Relaxed structures: YAlCO

In YAlCO, one C atom in 8 was replaced by N, Si or As. All runs used one cell of 32 atoms, in which the atoms and the lattice relaxed.

YAlCO (P63mc), relaxed in r2SCAN+D3(BJ)-ATM:
{"group": "P6_3mc", "cell": {"a": 3.431, "c": 10.425}, "sites": [["Al", "2a", 0, 0, 0.2802], ["C", "2b", "1/3", "2/3", 0.3509], ["O", "2a", 0, 0, 0.1081], ["Y", "2b", "1/3", "2/3", 0.001]]}

N substituting for C in YAlCO (P63mc), 1 in 8, relaxed in r2SCAN:
{"group": "P3m1", "cell": {"a": 6.833, "c": 10.511}, "sites": [["Al", "1b", "1/3", "2/3", 0.219], ["Al", "1b", "1/3", "2/3", 0.7199], ["Al", "3d", 0.3334, 0.1667, 0.2199], ["Al", "3d", 0.3378, 0.1689, 0.7201], ["C", "1c", "2/3", "1/3", 0.1494], ["C", "3d", 0.0005, 0.5003, 0.6499], ["C", "3d", 0.167, 0.334, 0.149], ["N", "1a", 0, 0, 0.6532], ["O", "1b", "1/3", "2/3", 0.3908], ["O", "1b", "1/3", "2/3", 0.8902], ["O", "3d", 0.3277, 0.1638, 0.889], ["O", "3d", 0.33, 0.165, 0.3908], ["Y", "1a", 0, 0, 0.0043], ["Y", "1c", "2/3", "1/3", 0.498], ["Y", "3d", 0.0006, 0.5003, 0.9997], ["Y", "3d", 0.1679, 0.3359, 0.4992]]}

N substituting for C in YAlCO (P63mc), 1 in 8, relaxed in PBEsol:
{"group": "P3m1", "cell": {"a": 6.808, "c": 10.458}, "sites": [["Al", "1b", "1/3", "2/3", 0.2187], ["Al", "1b", "1/3", "2/3", 0.7196], ["Al", "3d", 0.3333, 0.1666, 0.2194], ["Al", "3d", 0.3378, 0.1689, 0.7197], ["C", "1c", "2/3", "1/3", 0.1491], ["C", "3d", 0.0006, 0.5003, 0.6485], ["C", "3d", 0.167, 0.3341, 0.1483], ["N", "1a", 0, 0, 0.6517], ["O", "1b", "1/3", "2/3", 0.3922], ["O", "1b", "1/3", "2/3", 0.8913], ["O", "3d", 0.3279, 0.1639, 0.89], ["O", "3d", 0.3297, 0.1648, 0.392], ["Y", "1a", 0, 0, 0.0047], ["Y", "1c", "2/3", "1/3", 0.4974], ["Y", "3d", 0.0006, 0.5003, 0.0003], ["Y", "3d", 0.1679, 0.3357, 0.4994]]}

N substituting for C in YAlCO (P63mc), 1 in 8, relaxed in r2SCAN+D3(BJ)-ATM:
{"group": "P3m1", "cell": {"a": 6.817, "c": 10.488}, "sites": [["Al", "1b", "1/3", "2/3", 0.2191], ["Al", "1b", "1/3", "2/3", 0.72], ["Al", "3d", "1/3", "1/6", 0.2198], ["Al", "3d", 0.3378, 0.1689, 0.7201], ["C", "1c", "2/3", "1/3", 0.1496], ["C", "3d", 0.0005, 0.5003, 0.6499], ["C", "3d", 0.167, 0.3341, 0.149], ["N", "1a", 0, 0, 0.6533], ["O", "1b", "1/3", "2/3", 0.3909], ["O", "1b", "1/3", "2/3", 0.8903], ["O", "3d", 0.3278, 0.1639, 0.889], ["O", "3d", 0.3298, 0.1649, 0.3908], ["Y", "1a", 0, 0, 0.0041], ["Y", "1c", "2/3", "1/3", 0.4977], ["Y", "3d", 0.0005, 0.5003, 0.9997], ["Y", "3d", 0.1679, 0.3358, 0.4993]]}

N substituting for C in YAlCO (P63mc), 1 in 8, relaxed in HSE06:
{"group": "P3m1", "cell": {"a": 6.821, "c": 10.479}, "sites": [["Al", "1b", "1/3", "2/3", 0.2189], ["Al", "1b", "1/3", "2/3", 0.7197], ["Al", "3d", 0.3335, 0.1667, 0.2198], ["Al", "3d", 0.3382, 0.1691, 0.72], ["C", "1c", "2/3", "1/3", 0.1492], ["C", "3d", 0.0006, 0.5003, 0.6491], ["C", "3d", 0.1669, 0.3339, 0.1489], ["N", "1a", 0, 0, 0.6526], ["O", "1b", "1/3", "2/3", 0.391], ["O", "1b", "1/3", "2/3", 0.8907], ["O", "3d", 0.3286, 0.1643, 0.8892], ["O", "3d", 0.3307, 0.1653, 0.3915], ["Y", "1a", 0, 0, 0.0041], ["Y", "1c", "2/3", "1/3", 0.498], ["Y", "3d", 0.0005, 0.5003, 0.0001], ["Y", "3d", 0.168, 0.3361, 0.4991]]}

Si substituting for C in YAlCO (P63mc), 1 in 8, relaxed in r2SCAN:
{"group": "P3m1", "cell": {"a": 7.026, "c": 10.376}, "sites": [["Al", "1b", "1/3", "2/3", 0.219], ["Al", "1b", "1/3", "2/3", 0.7211], ["Al", "3d", 0.3219, 0.1609, 0.2181], ["Al", "3d", 0.3803, 0.1901, 0.7222], ["C", "1c", "2/3", "1/3", 0.1613], ["C", "3d", 0.1655, 0.331, 0.1486], ["C", "3d", 0.502, 0.0039, 0.6449], ["O", "1b", "1/3", "2/3", 0.3919], ["O", "1b", "1/3", "2/3", 0.8937], ["O", "3d", 0.323, 0.1615, 0.3918], ["O", "3d", 0.3593, 0.1797, 0.897], ["Si", "1a", 0, 0, 0.6764], ["Y", "1a", 0, 0, 0.9701], ["Y", "1c", "2/3", "1/3", 0.4705], ["Y", "3d", 0.0004, 0.5002, 0.0052], ["Y", "3d", 0.1689, 0.3379, 0.4967]]}

Si substituting for C in YAlCO (P63mc), 1 in 8, relaxed in PBEsol:
{"group": "P3m1", "cell": {"a": 6.996, "c": 10.314}, "sites": [["Al", "1b", "1/3", "2/3", 0.2183], ["Al", "1b", "1/3", "2/3", 0.7202], ["Al", "3d", 0.3221, 0.1611, 0.2175], ["Al", "3d", 0.3813, 0.1906, 0.7217], ["C", "1c", "2/3", "1/3", 0.161], ["C", "3d", 0.1656, 0.3311, 0.1476], ["C", "3d", 0.5017, 0.0033, 0.6435], ["O", "1b", "1/3", "2/3", 0.393], ["O", "1b", "1/3", "2/3", 0.8948], ["O", "3d", 0.3228, 0.1614, 0.3931], ["O", "3d", 0.3587, 0.1794, 0.8984], ["Si", "1a", 0, 0, 0.6772], ["Y", "1a", 0, 0, 0.9707], ["Y", "1c", "2/3", "1/3", 0.4702], ["Y", "3d", 0.0007, 0.5003, 0.0054], ["Y", "3d", 0.1689, 0.3379, 0.4969]]}

Si substituting for C in YAlCO (P63mc), 1 in 8, relaxed in r2SCAN+D3(BJ)-ATM:
{"group": "P3m1", "cell": {"a": 7.009, "c": 10.35}, "sites": [["Al", "1b", "1/3", "2/3", 0.2189], ["Al", "1b", "1/3", "2/3", 0.7209], ["Al", "3d", 0.3219, 0.1609, 0.218], ["Al", "3d", 0.3804, 0.1902, 0.7221], ["C", "1c", "2/3", "1/3", 0.1616], ["C", "3d", 0.1655, 0.331, 0.1486], ["C", "3d", 0.5019, 0.0038, 0.6449], ["O", "1b", "1/3", "2/3", 0.3919], ["O", "1b", "1/3", "2/3", 0.8937], ["O", "3d", 0.3228, 0.1614, 0.3919], ["O", "3d", 0.3593, 0.1797, 0.8971], ["Si", "1a", 0, 0, 0.6765], ["Y", "1a", 0, 0, 0.9702], ["Y", "1c", "2/3", "1/3", 0.4702], ["Y", "3d", 0.0005, 0.5003, 0.0052], ["Y", "3d", 0.1689, 0.3378, 0.4967]]}

Si substituting for C in YAlCO (P63mc), 1 in 8, relaxed in HSE06:
{"group": "P3m1", "cell": {"a": 7.012, "c": 10.343}, "sites": [["Al", "1b", "1/3", "2/3", 0.2187], ["Al", "1b", "1/3", "2/3", 0.7208], ["Al", "3d", 0.3225, 0.1613, 0.218], ["Al", "3d", 0.3801, 0.19, 0.7222], ["C", "1c", "2/3", "1/3", 0.1609], ["C", "3d", 0.1656, 0.3312, 0.1483], ["C", "3d", 0.5018, 0.0037, 0.6447], ["O", "1b", "1/3", "2/3", 0.3922], ["O", "1b", "1/3", "2/3", 0.894], ["O", "3d", 0.3235, 0.1617, 0.3922], ["O", "3d", 0.3589, 0.1795, 0.8975], ["Si", "1a", 0, 0, 0.6763], ["Y", "1a", 0, 0, 0.9709], ["Y", "1c", "2/3", "1/3", 0.4712], ["Y", "3d", 0.0004, 0.5002, 0.005], ["Y", "3d", 0.1689, 0.3379, 0.4964]]}

As substituting for C in YAlCO (P63mc), 1 in 8, relaxed in r2SCAN:
{"group": "P3m1", "cell": {"a": 7.002, "c": 10.429}, "sites": [["Al", "1b", "1/3", "2/3", 0.2164], ["Al", "1b", "1/3", "2/3", 0.7192], ["Al", "3d", 0.326, 0.163, 0.2185], ["Al", "3d", 0.3892, 0.1946, 0.7238], ["As", "1a", 0, 0, 0.6784], ["C", "1c", "2/3", "1/3", 0.1572], ["C", "3d", 0.1654, 0.3308, 0.1473], ["C", "3d", 0.501, 0.002, 0.6462], ["O", "1b", "1/3", "2/3", 0.3872], ["O", "1b", "1/3", "2/3", 0.8917], ["O", "3d", 0.3254, 0.1627, 0.3912], ["O", "3d", 0.3536, 0.1768, 0.8952], ["Y", "1a", 0, 0, 0.9818], ["Y", "1c", "2/3", "1/3", 0.4775], ["Y", "3d", 0.0006, 0.5003, 0.0039], ["Y", "3d", 0.171, 0.3421, 0.4966]]}

As substituting for C in YAlCO (P63mc), 1 in 8, relaxed in PBEsol:
{"group": "P3m1", "cell": {"a": 6.972, "c": 10.368}, "sites": [["Al", "1b", "1/3", "2/3", 0.216], ["Al", "1b", "1/3", "2/3", 0.7188], ["Al", "3d", 0.3261, 0.1631, 0.2179], ["Al", "3d", 0.3896, 0.1948, 0.7233], ["As", "1a", 0, 0, 0.679], ["C", "1c", "2/3", "1/3", 0.1568], ["C", "3d", 0.1655, 0.331, 0.1466], ["C", "3d", 0.5006, 0.0012, 0.6448], ["O", "1b", "1/3", "2/3", 0.3888], ["O", "1b", "1/3", "2/3", 0.893], ["O", "3d", 0.3249, 0.1624, 0.3923], ["O", "3d", 0.3531, 0.1765, 0.8963], ["Y", "1a", 0, 0, 0.9823], ["Y", "1c", "2/3", "1/3", 0.4769], ["Y", "3d", 0.0007, 0.5003, 0.0042], ["Y", "3d", 0.1708, 0.3416, 0.4966]]}

As substituting for C in YAlCO (P63mc), 1 in 8, relaxed in r2SCAN+D3(BJ)-ATM:
{"group": "P3m1", "cell": {"a": 6.985, "c": 10.405}, "sites": [["Al", "1b", "1/3", "2/3", 0.2164], ["Al", "1b", "1/3", "2/3", 0.7192], ["Al", "3d", 0.326, 0.163, 0.2184], ["Al", "3d", 0.3892, 0.1946, 0.7237], ["As", "1a", 0, 0, 0.6785], ["C", "1c", "2/3", "1/3", 0.1573], ["C", "3d", 0.1654, 0.3308, 0.1474], ["C", "3d", 0.5009, 0.0018, 0.6462], ["O", "1b", "1/3", "2/3", 0.3873], ["O", "1b", "1/3", "2/3", 0.8918], ["O", "3d", 0.3251, 0.1625, 0.3912], ["O", "3d", 0.3536, 0.1768, 0.8952], ["Y", "1a", 0, 0, 0.9818], ["Y", "1c", "2/3", "1/3", 0.4774], ["Y", "3d", 0.0007, 0.5003, 0.0039], ["Y", "3d", 0.171, 0.3419, 0.4965]]}

As substituting for C in YAlCO (P63mc), 1 in 8, relaxed in HSE06:
{"group": "P3m1", "cell": {"a": 6.99, "c": 10.395}, "sites": [["Al", "1b", "1/3", "2/3", 0.2165], ["Al", "1b", "1/3", "2/3", 0.7195], ["Al", "3d", 0.3264, 0.1632, 0.2183], ["Al", "3d", 0.3882, 0.1941, 0.7236], ["As", "1a", 0, 0, 0.6778], ["C", "1c", "2/3", "1/3", 0.1575], ["C", "3d", 0.1655, 0.3311, 0.1475], ["C", "3d", 0.5011, 0.0021, 0.6457], ["O", "1b", "1/3", "2/3", 0.3882], ["O", "1b", "1/3", "2/3", 0.8922], ["O", "3d", 0.3248, 0.1624, 0.3915], ["O", "3d", 0.3538, 0.1769, 0.8953], ["Y", "1a", 0, 0, 0.9833], ["Y", "1c", "2/3", "1/3", 0.477], ["Y", "3d", 0.0005, 0.5003, 0.004], ["Y", "3d", 0.1709, 0.3417, 0.4959]]}
